Relaxed structures: Amm2 BaTiO3(100) on R-3 La4Ti3O12(10-14)

4 cells of BaTiO3(100) on 1 of La4Ti3O12(10-14), with [001] along [1-210]; the film is strained by −2.4% and −4.7% in the plane and +2.9% along its normal. The learned potential PET-MAD placed the film on the substrate, for up to three pairs of terminations. DFT then relaxed up to 6 Å on each side of the interface, with the rest of the substrate held and the rest of the film rigid, and the same atoms of each slab alone.

The interface (20 Ba, 20 La, 120 O and 35 Ti atoms), relaxed in r2SCAN+rVV10:
195
Lattice="5.5496 0 0 0 10.8004 0 0 0 53.76" pbc="T T F"
O 5.124 5.248 7
La 5.199 3.057 7.495
O 4.414 0.734 8.028
O 5.278 8.518 8.147
Ti 5.392 6.598 8.186
O 1.58 10.659 8.321
La 2.609 8.466 8.852
O 1.194 3.181 9.027
Ti 5.471 10.429 9.026
O 1.391 6.423 9.056
O 4.096 3.354 9.443
O 4.173 6.457 9.493
La 2.748 1.23 9.879
O 0.038 1.12 10.327
O 3.855 9.797 10.261
Ti 0.077 3.112 10.602
O 1.105 9.56 10.709
La 2.774 5.04 10.835
O 0.352 4.849 11.234
O 2.547 7.534 11.22
La 0.008 7.34 11.422
O 1.744 2.701 11.61
Ti 2.744 9.196 11.95
O 4.412 2.777 12.112
O 2.99 0.451 12.41
La 5.545 0.202 12.547
O 4.01 6.045 12.919
O 4.377 8.87 12.871
Ti 2.775 2.246 13.15
O 1.173 6.421 13.43
O 1.539 9.247 13.382
La 0 4.16 13.73
O 2.454 4.064 13.798
O 1.229 1.687 14.212
Ti 2.775 6.063 14.318
O 4.001 2.016 14.658
La 0 7.913 14.944
O 5.183 10.452 15.017
O 3.141 7.691 15.152
La 2.775 10.23 15.226
O 4.324 5.327 15.511
Ti 0 1.28 15.852
O 1.546 5.656 15.958
La 2.775 3.184 16.44
O 0.32 3.279 16.372
O 1.602 0.922 16.74
O 1.236 8.897 16.788
Ti 0 5.097 17.019
O 4.314 1.298 17.251
O 3.948 9.273 17.298
La 2.775 7.011 17.599
O 5.229 6.916 17.667
O 4.004 4.538 18.081
Ti 0 8.914 18.186
O 1.226 4.868 18.527
La 2.775 10.764 18.813
O 2.409 2.503 18.886
O 0.366 10.543 19.021
La 0 2.282 19.095
O 1.549 8.179 19.38
Ti 2.775 4.132 19.721
O 4.321 8.508 19.827
O 3.095 6.13 20.24
La 0 6.035 20.308
O 4.377 3.773 20.609
O 4.01 0.948 20.656
Ti 2.775 7.949 20.888
O 1.561 4.178 21.144
O 1.201 1.301 21.155
La 0.004 9.881 21.454
O 2.518 9.772 21.594
O 1.221 7.402 21.918
Ti 2.784 1.011 22.063
O 3.972 7.67 22.406
La 5.533 2.813 22.599
O 3.109 2.628 22.896
O 5.156 5.345 22.885
O 4.456 0.447 23.231
La 2.731 5.099 23.26
Ti 5.476 7.046 23.583
O 1.671 0.524 23.756
O 0.256 9.084 23.845
La 2.745 8.981 24.014
O 1.175 3.541 24.514
O 1.62 6.847 24.486
Ti 5.422 10.682 24.803
O 4.515 7.121 25.112
O 3.937 3.94 25.219
La 2.747 1.752 25.321
O 3.885 10.273 25.585
O 5.355 1.695 25.727
Ti 5.495 3.568 25.923
O 1.155 10.005 26.233
O 1.079 4.968 26.598
La 0.873 7.327 26.671
O 5.313 3.338 28.046
Ti 1.25 10.264 28.005
O 2.624 0.792 28.118
O 5.223 8.783 28.32
O 2.599 3.395 28.436
Ti 1.314 4.67 28.371
O 2.403 8.79 28.364
O 2.429 6.201 28.462
O 5.184 6.173 28.464
O 5.405 0.671 28.55
Ti 4.078 1.98 28.558
Ti 3.901 7.505 28.675
O 4.008 2.074 30.378
Ba 1.242 2.013 30.464
O 1.138 4.718 30.529
Ba 3.962 4.762 30.455
Ba 1.131 7.495 30.5
O 3.895 7.511 30.505
Ba 3.978 10.17 30.461
O 1.226 10.162 30.667
O 2.584 3.405 32.534
O 5.338 3.402 32.547
Ti 1.177 4.753 32.477
O 2.567 6.11 32.531
O 5.327 6.113 32.542
Ti 1.189 10.158 32.496
O 2.601 0.737 32.554
O 5.33 0.733 32.561
O 2.577 8.795 32.602
O 5.317 8.806 32.564
Ti 3.969 2.056 32.692
Ti 3.943 7.469 32.667
Ba 1.178 2.052 34.586
O 3.961 2.073 34.646
O 1.187 4.773 34.646
Ba 3.952 4.752 34.586
Ba 1.178 7.452 34.586
O 3.961 7.473 34.646
O 1.187 10.174 34.646
Ba 3.952 10.152 34.586
Ti 3.961 2.016 36.589
Ti 1.186 4.716 36.589
Ti 3.961 7.416 36.589
Ti 1.186 10.116 36.589
O 5.333 0.738 36.667
O 2.565 0.754 36.666
O 2.558 3.438 36.667
O 5.34 3.454 36.666
O 5.333 6.138 36.667
O 2.565 6.154 36.666
O 2.558 8.839 36.667
O 5.34 8.854 36.666
Ba 1.178 2.052 38.673
O 3.961 2.073 38.734
O 1.187 4.773 38.734
Ba 3.952 4.752 38.673
Ba 1.178 7.452 38.673
O 3.961 7.473 38.734
O 1.187 10.174 38.734
Ba 3.952 10.152 38.673
Ti 3.961 2.016 40.677
Ti 1.186 4.716 40.677
Ti 3.961 7.416 40.677
Ti 1.186 10.116 40.677
O 5.333 0.738 40.755
O 2.565 0.754 40.754
O 2.558 3.438 40.755
O 5.34 3.454 40.754
O 5.333 6.138 40.755
O 2.565 6.154 40.754
O 2.558 8.839 40.755
O 5.34 8.854 40.754
Ba 1.183 2.061 42.751
O 3.958 2.071 42.776
O 1.183 4.772 42.776
Ba 3.958 4.761 42.751
Ba 1.183 7.461 42.751
O 3.958 7.472 42.776
O 1.183 10.172 42.776
Ba 3.958 10.161 42.751
O 2.57 0.72 44.836
O 5.347 0.72 44.836
Ti 3.954 2.067 44.825
O 2.572 3.42 44.836
O 5.345 3.42 44.836
Ti 1.18 4.767 44.825
O 2.57 6.12 44.836
O 5.347 6.12 44.836
Ti 3.954 7.467 44.825
O 2.572 8.82 44.836
O 5.345 8.82 44.836
Ti 1.18 10.167 44.825
Ba 1.185 2.067 46.778
O 3.958 2.069 46.788
O 1.183 4.769 46.788
Ba 3.959 4.767 46.778
Ba 1.185 7.467 46.778
O 3.958 7.47 46.788
O 1.183 10.17 46.788
Ba 3.959 10.167 46.778

The strained slab of Amm2 BaTiO3(100) alone (20 Ba, 60 O and 20 Ti atoms), relaxed in r2SCAN+rVV10:
100
Lattice="5.5496 0 0 0 10.8004 0 0 0 32" pbc="T T F"
O 2.487 0.724 6.865
O 5.262 0.724 6.865
O 2.487 3.424 6.865
O 5.262 3.424 6.865
O 2.487 6.124 6.865
O 5.262 6.125 6.866
O 2.487 8.825 6.865
O 5.262 8.824 6.865
Ti 4.01 2.074 6.992
Ti 1.235 4.774 6.992
Ti 4.01 7.474 6.992
Ti 1.235 10.174 6.992
Ba 1.176 2.073 8.833
Ba 3.95 4.774 8.834
Ba 1.176 7.474 8.833
Ba 3.95 10.174 8.834
O 3.938 2.075 8.905
O 1.163 4.775 8.905
O 3.938 7.475 8.905
O 1.163 10.175 8.905
O 2.559 0.728 10.942
O 5.332 0.727 10.942
O 2.557 3.427 10.942
O 5.334 3.429 10.942
O 2.559 6.129 10.942
O 5.332 6.127 10.942
O 2.557 8.827 10.942
O 5.334 8.829 10.942
Ti 3.943 2.067 10.96
Ti 1.168 4.767 10.96
Ti 3.943 7.467 10.96
Ti 1.168 10.167 10.96
Ba 1.166 2.063 12.943
Ba 3.941 4.763 12.943
Ba 1.166 7.463 12.943
Ba 3.941 10.164 12.943
O 3.949 2.085 13.004
O 1.175 4.785 13.004
O 3.949 7.485 13.004
O 1.175 10.185 13.004
Ti 3.949 2.028 14.946
Ti 1.174 4.728 14.946
Ti 3.949 7.428 14.946
Ti 1.174 10.128 14.946
O 2.553 0.765 15.024
O 5.321 0.75 15.024
O 2.546 3.45 15.024
O 5.328 3.466 15.024
O 2.553 6.166 15.024
O 5.321 6.15 15.024
O 2.546 8.85 15.024
O 5.328 8.866 15.024
Ba 1.166 2.063 17.031
Ba 3.941 4.763 17.031
Ba 1.166 7.463 17.031
Ba 3.941 10.164 17.031
O 3.949 2.085 17.091
O 1.175 4.785 17.091
O 3.949 7.485 17.091
O 1.175 10.185 17.091
Ti 3.949 2.028 19.034
Ti 1.174 4.728 19.034
Ti 3.949 7.428 19.034
Ti 1.174 10.128 19.034
O 2.553 0.765 19.111
O 5.321 0.75 19.112
O 2.546 3.45 19.112
O 5.328 3.466 19.111
O 2.553 6.166 19.111
O 5.321 6.15 19.112
O 2.546 8.85 19.112
O 5.328 8.866 19.111
Ba 1.171 2.072 21.108
O 3.946 2.083 21.133
O 1.171 4.783 21.133
Ba 3.946 4.772 21.108
Ba 1.171 7.473 21.108
O 3.946 7.483 21.133
O 1.171 10.184 21.133
Ba 3.946 10.173 21.108
O 2.558 0.731 23.193
O 5.335 0.731 23.194
Ti 3.942 2.078 23.182
O 2.56 3.431 23.194
O 5.333 3.432 23.193
Ti 1.168 4.778 23.182
O 2.558 6.132 23.193
O 5.335 6.131 23.194
Ti 3.942 7.478 23.182
O 2.56 8.832 23.194
O 5.333 8.832 23.193
Ti 1.168 10.178 23.182
Ba 1.173 2.078 25.135
O 3.946 2.081 25.145
O 1.171 4.781 25.145
Ba 3.947 4.778 25.135
Ba 1.173 7.478 25.135
O 3.946 7.481 25.145
O 1.171 10.181 25.145
Ba 3.947 10.178 25.135

The interface (20 Ba, 20 La, 120 O and 35 Ti atoms), relaxed in r2SCAN+rVV10:
195
Lattice="5.5496 0 0 0 10.8004 0 0 0 53.76" pbc="T T F"
O 0.248 5.388 6.834
O 3.5 6.895 7.114
La 2.282 4.884 7.504
Ti 5.168 6.651 7.987
O 5.436 8.558 8.386
O 1.618 10.687 8.402
La 2.636 8.349 8.72
O 1.369 6.355 8.998
O 1.364 3.321 9.062
Ti 0.116 10.243 9.328
O 3.977 3.527 9.408
O 4.219 6.295 9.529
La 2.8 1.381 9.897
O 5.262 1.198 9.973
O 3.785 9.83 10.202
Ti 0.017 3.215 10.263
O 1.006 9.719 10.806
La 2.8 4.988 11.043
O 2.484 7.593 11.148
O 0.377 4.798 11.255
La 0.034 7.266 11.303
O 1.51 2.439 11.624
Ti 2.813 9.216 11.94
O 4.235 2.857 12.006
O 3.073 0.432 12.447
La 5.547 0.335 12.556
O 4.377 8.87 12.821
O 4.01 6.045 12.868
Ti 2.775 2.246 13.1
O 1.539 9.247 13.332
O 1.173 6.421 13.379
O 2.454 4.064 13.748
La 0 4.16 13.679
O 1.229 1.687 14.161
Ti 2.775 6.063 14.267
O 4.001 2.016 14.608
La 0 7.913 14.893
O 5.183 10.452 14.967
O 3.141 7.691 15.102
La 2.775 10.23 15.175
O 4.324 5.327 15.461
Ti 0 1.28 15.802
O 1.546 5.656 15.907
O 0.32 3.279 16.321
La 2.775 3.184 16.389
O 1.602 0.922 16.689
O 1.236 8.897 16.737
Ti 0 5.097 16.969
O 4.314 1.298 17.2
O 3.948 9.273 17.248
La 2.775 7.011 17.548
O 5.229 6.916 17.616
O 4.004 4.538 18.03
Ti 0 8.914 18.136
O 1.226 4.868 18.476
O 2.409 2.503 18.836
La 2.775 10.764 18.762
La 0 2.282 19.044
O 0.366 10.543 18.97
O 1.549 8.179 19.329
Ti 2.775 4.132 19.67
O 4.321 8.508 19.776
O 3.095 6.13 20.19
La 0 6.035 20.258
O 4.01 0.948 20.606
O 4.377 3.773 20.558
Ti 2.775 7.949 20.837
O 1.543 4.162 21.061
O 1.172 1.308 21.152
La 0.006 9.824 21.387
O 2.478 9.768 21.508
O 1.319 7.346 21.937
Ti 2.751 0.974 22.017
O 4.055 7.77 22.297
La 5.508 2.872 22.569
O 5.147 5.385 22.713
O 3.091 2.589 22.835
La 2.763 5.207 22.965
O 4.511 0.416 23.124
Ti 5.48 6.986 23.683
O 1.738 0.389 23.777
La 2.736 8.837 24.019
O 0.276 8.997 23.97
O 1.238 3.84 24.366
O 1.533 6.672 24.547
Ti 5.418 10.744 24.617
O 4.096 6.89 24.82
O 4.061 3.904 25.069
La 2.903 1.809 25.318
O 0.018 1.678 25.519
O 3.924 10.305 25.537
Ti 0.186 3.642 25.791
La 2.789 5.707 26.617
O 0.081 5.302 26.693
O 1.95 3.343 26.813
O 3.814 7.122 28.307
O 3.822 1.717 28.373
O 1.183 7.095 28.423
O 3.798 4.467 28.549
Ti 5.436 5.745 28.485
O 1.077 9.824 28.502
Ti 2.481 3.008 28.591
O 3.859 9.831 28.633
Ti 5.289 0.366 28.727
O 1.046 1.712 28.717
Ti 2.539 8.559 28.728
O 1.099 4.464 28.945
Ba 2.483 0.381 30.647
O 5.223 0.369 30.579
Ba 5.249 3.093 30.619
Ba 2.539 5.779 30.627
O 2.498 8.456 30.563
Ba 5.284 8.463 30.595
O 2.543 3.028 30.732
O 5.24 5.851 30.741
Ti 5.276 5.773 32.635
O 1.09 1.712 32.698
O 3.892 1.701 32.722
Ti 2.496 3.088 32.653
O 1.111 4.429 32.684
O 3.883 4.433 32.71
O 1.126 7.153 32.706
O 3.87 7.16 32.72
O 1.105 9.828 32.672
O 3.883 9.825 32.689
Ti 5.264 0.386 32.792
Ti 2.501 8.462 32.808
Ba 2.492 0.369 34.721
Ba 5.267 3.069 34.721
Ba 2.492 5.769 34.721
Ba 5.267 8.469 34.721
O 5.276 0.391 34.781
O 2.501 3.091 34.781
O 5.276 5.791 34.781
O 2.501 8.491 34.781
Ti 5.275 0.333 36.724
Ti 2.501 3.034 36.724
Ti 5.275 5.734 36.724
Ti 2.501 8.434 36.724
O 1.105 1.771 36.801
O 3.873 1.756 36.802
O 1.098 4.456 36.802
O 3.88 4.471 36.801
O 1.105 7.171 36.801
O 3.873 7.156 36.802
O 1.098 9.856 36.802
O 3.88 9.872 36.801
Ba 2.492 0.369 38.808
Ba 5.267 3.069 38.808
Ba 2.492 5.769 38.808
Ba 5.267 8.469 38.808
O 5.276 0.391 38.869
O 2.501 3.091 38.869
O 5.276 5.791 38.869
O 2.501 8.491 38.869
Ti 5.275 0.333 40.812
Ti 2.501 3.034 40.812
Ti 5.275 5.734 40.812
Ti 2.501 8.434 40.812
O 1.105 1.771 40.889
O 3.873 1.756 40.89
O 1.098 4.456 40.89
O 3.88 4.471 40.889
O 1.105 7.171 40.889
O 3.873 7.156 40.89
O 1.098 9.856 40.89
O 3.88 9.872 40.889
Ba 2.497 0.378 42.886
O 5.272 0.389 42.911
O 2.497 3.089 42.911
Ba 5.272 3.078 42.886
Ba 2.497 5.778 42.886
O 5.272 5.789 42.911
O 2.497 8.489 42.911
Ba 5.272 8.479 42.886
Ti 5.269 0.384 44.96
O 1.11 1.737 44.971
O 3.886 1.737 44.971
Ti 2.494 3.084 44.96
O 1.111 4.437 44.971
O 3.884 4.437 44.971
Ti 5.269 5.784 44.96
O 1.11 7.138 44.971
O 3.886 7.137 44.971
Ti 2.494 8.484 44.96
O 1.111 9.838 44.971
O 3.884 9.838 44.971
Ba 2.499 0.384 46.913
O 5.272 0.387 46.923
O 2.497 3.087 46.923
Ba 5.274 3.084 46.913
Ba 2.499 5.784 46.913
O 5.272 5.787 46.923
O 2.497 8.487 46.923
Ba 5.274 8.484 46.913

The interface (20 Ba, 20 La, 120 O and 35 Ti atoms), relaxed in r2SCAN+rVV10:
195
Lattice="5.5496 0 0 0 10.8004 0 0 0 56" pbc="T T F"
O 0.248 5.388 7.597
O 3.5 6.895 7.877
La 2.282 4.884 8.267
Ti 5.168 6.651 8.75
O 5.436 8.558 9.148
O 1.618 10.687 9.165
La 2.636 8.349 9.483
O 1.364 3.321 9.825
O 1.369 6.355 9.761
Ti 0.116 10.243 10.091
O 3.977 3.527 10.171
O 4.219 6.295 10.292
O 5.262 1.198 10.736
La 2.8 1.381 10.66
Ti 0.017 3.215 11.026
O 3.785 9.83 10.965
O 1.006 9.719 11.568
La 2.8 4.988 11.806
O 2.484 7.593 11.911
O 0.377 4.798 12.018
La 0.034 7.266 12.066
O 1.51 2.439 12.387
Ti 2.813 9.216 12.702
O 4.235 2.857 12.769
O 3.073 0.432 13.21
La 5.547 0.335 13.319
O 4.01 6.045 13.631
O 4.377 8.87 13.584
Ti 2.775 2.246 13.863
O 1.173 6.421 14.142
O 1.539 9.247 14.094
La 0 4.16 14.442
O 2.454 4.064 14.51
O 1.229 1.687 14.924
Ti 2.775 6.063 15.03
O 4.001 2.016 15.371
La 0 7.913 15.656
O 5.183 10.452 15.73
O 3.141 7.691 15.864
La 2.775 10.23 15.938
O 4.324 5.327 16.224
Ti 0 1.28 16.564
O 1.546 5.656 16.67
O 0.32 3.279 17.084
La 2.775 3.184 17.152
O 1.602 0.922 17.452
O 1.236 8.897 17.5
Ti 0 5.097 17.732
O 4.314 1.298 17.963
O 3.948 9.273 18.011
La 2.775 7.011 18.311
O 5.229 6.916 18.379
O 4.004 4.538 18.793
Ti 0 8.914 18.898
O 1.226 4.868 19.239
La 2.775 10.764 19.525
O 2.409 2.503 19.599
O 0.366 10.543 19.733
La 0 2.282 19.807
O 1.549 8.179 20.092
Ti 2.775 4.132 20.433
O 4.321 8.508 20.539
La 0 6.035 21.021
O 3.095 6.13 20.953
O 4.377 3.773 21.321
O 4.01 0.948 21.369
Ti 2.775 7.949 21.6
O 1.54 4.187 21.849
O 1.186 1.326 21.973
La 0.034 9.815 22.119
O 2.471 9.755 22.274
O 1.278 7.287 22.66
Ti 2.808 0.994 22.782
O 4.024 7.671 23.099
La 0.077 2.904 23.461
La 2.735 5.272 23.6
O 3.19 2.611 23.663
O 5.145 5.307 23.707
O 4.37 0.187 23.839
Ti 0.005 7.064 24.464
O 1.741 0.407 24.598
O 0.353 9.027 24.643
La 2.813 8.948 24.773
O 1.673 6.772 25.231
Ti 5.427 0.021 25.302
O 1.536 3.886 25.449
O 5.321 1.886 25.682
O 4.308 7.128 25.751
La 2.927 1.893 26.102
O 4.084 10.36 26.45
Ti 0.379 3.623 26.957
O 4.053 3.709 27.211
La 2.956 5.795 27.165
O 0.76 5.214 27.706
O 1.38 2.41 27.854
O 3.053 6.404 29.323
Ba 0.219 0.965 29.87
Ba 2.888 3.598 29.948
Ba 0.195 6.3 29.99
Ba 2.995 8.989 29.982
O 3.013 0.893 30.099
O 0.196 9.055 30.082
O 0.074 3.601 30.181
Ti 2.97 0.916 31.941
Ti 0.193 9.047 31.923
O 1.556 2.259 32.04
Ti 0.154 3.598 31.975
O 1.593 4.998 31.985
O 4.304 5.005 32.041
O 1.598 7.65 31.98
O 4.308 7.656 31.988
O 4.321 2.267 32.111
O 1.573 10.36 32.053
O 4.348 10.353 32.074
Ti 2.958 6.319 32.248
Ba 0.18 0.917 34.116
Ba 2.944 3.562 34.129
Ba 0.177 6.33 34.127
O 2.944 6.321 34.107
Ba 2.956 9.085 34.124
O 2.947 0.908 34.202
O 0.179 3.639 34.192
O 0.184 8.981 34.191
Ti 2.955 0.962 36.131
Ti 0.18 3.662 36.131
Ti 2.954 6.362 36.131
Ti 0.18 9.062 36.131
O 1.559 2.224 36.208
O 4.326 2.239 36.209
O 1.552 4.939 36.209
O 4.333 4.924 36.208
O 1.559 7.624 36.208
O 4.326 7.639 36.209
O 1.552 10.34 36.209
O 4.333 10.324 36.208
Ba 0.171 0.926 38.215
Ba 2.946 3.626 38.215
Ba 0.171 6.326 38.215
Ba 2.946 9.026 38.215
O 2.955 0.904 38.276
O 0.18 3.604 38.276
O 2.955 6.305 38.276
O 0.18 9.005 38.276
Ti 2.955 0.962 40.218
Ti 0.18 3.662 40.218
Ti 2.954 6.362 40.218
Ti 0.18 9.062 40.218
O 1.559 2.224 40.296
O 4.326 2.239 40.296
O 1.552 4.939 40.296
O 4.333 4.924 40.296
O 1.559 7.624 40.296
O 4.326 7.639 40.296
O 1.552 10.34 40.296
O 4.333 10.324 40.296
Ba 0.171 0.926 42.303
Ba 2.946 3.626 42.303
Ba 0.171 6.326 42.303
Ba 2.946 9.026 42.303
O 2.955 0.904 42.363
O 0.18 3.604 42.363
O 2.955 6.305 42.363
O 0.18 9.005 42.363
Ti 2.94 0.936 44.311
Ti 0.166 3.636 44.311
Ti 2.94 6.337 44.311
Ti 0.166 9.037 44.311
O 1.57 2.245 44.365
O 4.344 2.245 44.365
O 1.57 4.945 44.365
O 4.345 4.946 44.365
O 1.57 7.646 44.365
O 4.344 7.645 44.365
O 1.57 10.345 44.365
O 4.345 10.346 44.365
O 2.954 0.903 46.415
O 0.179 3.604 46.415
O 2.954 6.304 46.415
O 0.179 9.004 46.415
Ba 0.177 0.921 46.457
Ba 2.952 3.621 46.457
Ba 0.177 6.321 46.457
Ba 2.952 9.021 46.457
Ti 2.949 0.962 48.31
Ti 0.174 3.662 48.31
Ti 2.949 6.362 48.31
Ti 0.174 9.062 48.31
O 1.577 2.196 48.457
O 4.341 2.197 48.458
O 1.567 4.897 48.458
O 4.352 4.896 48.457
O 1.577 7.596 48.457
O 4.341 7.597 48.458
O 1.567 10.297 48.458
O 4.352 10.296 48.457

The strained slab of Amm2 BaTiO3(100) alone (20 Ba, 60 O and 20 Ti atoms), relaxed in r2SCAN+rVV10:
100
Lattice="5.5496 0 0 0 10.8004 0 0 0 32" pbc="T T F"
Ba 0.164 0.908 6.813
O 2.938 0.906 6.83
O 0.163 3.606 6.83
Ba 2.939 3.608 6.813
Ba 0.164 6.309 6.813
O 2.938 6.306 6.83
O 0.163 9.007 6.83
Ba 2.939 9.009 6.813
Ti 2.937 0.909 8.74
Ti 0.162 3.61 8.74
Ti 2.937 6.31 8.74
Ti 0.162 9.01 8.74
O 1.551 2.256 8.784
O 4.325 2.257 8.785
O 1.55 4.957 8.785
O 4.325 4.956 8.784
O 1.551 7.657 8.784
O 4.325 7.657 8.785
O 1.55 10.357 8.785
O 4.326 10.357 8.784
Ba 0.163 0.914 10.864
O 2.938 0.902 10.883
O 0.164 3.602 10.883
Ba 2.938 3.614 10.864
Ba 0.163 6.314 10.864
O 2.938 6.302 10.883
O 0.164 9.002 10.883
Ba 2.938 9.014 10.864
Ti 2.941 0.952 12.841
Ti 0.166 3.652 12.841
Ti 2.941 6.352 12.841
Ti 0.166 9.052 12.841
O 1.545 2.214 12.918
O 4.313 2.23 12.919
O 1.538 4.93 12.919
O 4.32 4.914 12.918
O 1.545 7.614 12.918
O 4.313 7.63 12.919
O 1.538 10.33 12.919
O 4.32 10.315 12.918
Ba 0.158 0.916 14.925
Ba 2.932 3.616 14.925
Ba 0.158 6.317 14.925
Ba 2.932 9.017 14.925
O 2.941 0.895 14.985
O 0.166 3.595 14.985
O 2.941 6.295 14.985
O 0.166 8.995 14.985
Ti 2.941 0.952 16.928
Ti 0.166 3.652 16.928
Ti 2.941 6.352 16.928
Ti 0.166 9.052 16.928
O 1.545 2.214 17.006
O 4.313 2.23 17.006
O 1.538 4.93 17.006
O 4.32 4.914 17.006
O 1.545 7.614 17.006
O 4.313 7.63 17.006
O 1.538 10.33 17.006
O 4.32 10.315 17.006
Ba 0.158 0.916 19.012
Ba 2.932 3.616 19.012
Ba 0.158 6.317 19.012
Ba 2.932 9.017 19.012
O 2.941 0.895 19.073
O 0.166 3.595 19.073
O 2.941 6.295 19.073
O 0.166 8.995 19.073
Ti 2.927 0.927 21.021
Ti 0.152 3.627 21.021
Ti 2.927 6.327 21.021
Ti 0.152 9.027 21.021
O 1.556 2.236 21.075
O 4.331 2.235 21.075
O 1.556 4.936 21.075
O 4.331 4.936 21.075
O 1.556 7.636 21.075
O 4.331 7.636 21.075
O 1.556 10.336 21.075
O 4.331 10.336 21.075
O 2.941 0.894 23.125
O 0.166 3.594 23.125
O 2.941 6.294 23.125
O 0.166 8.994 23.125
Ba 0.164 0.911 23.167
Ba 2.938 3.611 23.167
Ba 0.164 6.311 23.167
Ba 2.938 9.011 23.167
Ti 2.936 0.953 25.02
Ti 0.161 3.653 25.02
Ti 2.936 6.353 25.02
Ti 0.161 9.053 25.02
O 1.564 2.187 25.167
O 4.328 2.188 25.168
O 1.553 4.888 25.168
O 4.339 4.887 25.167
O 1.564 7.587 25.167
O 4.328 7.588 25.168
O 1.553 10.288 25.168
O 4.339 10.287 25.167
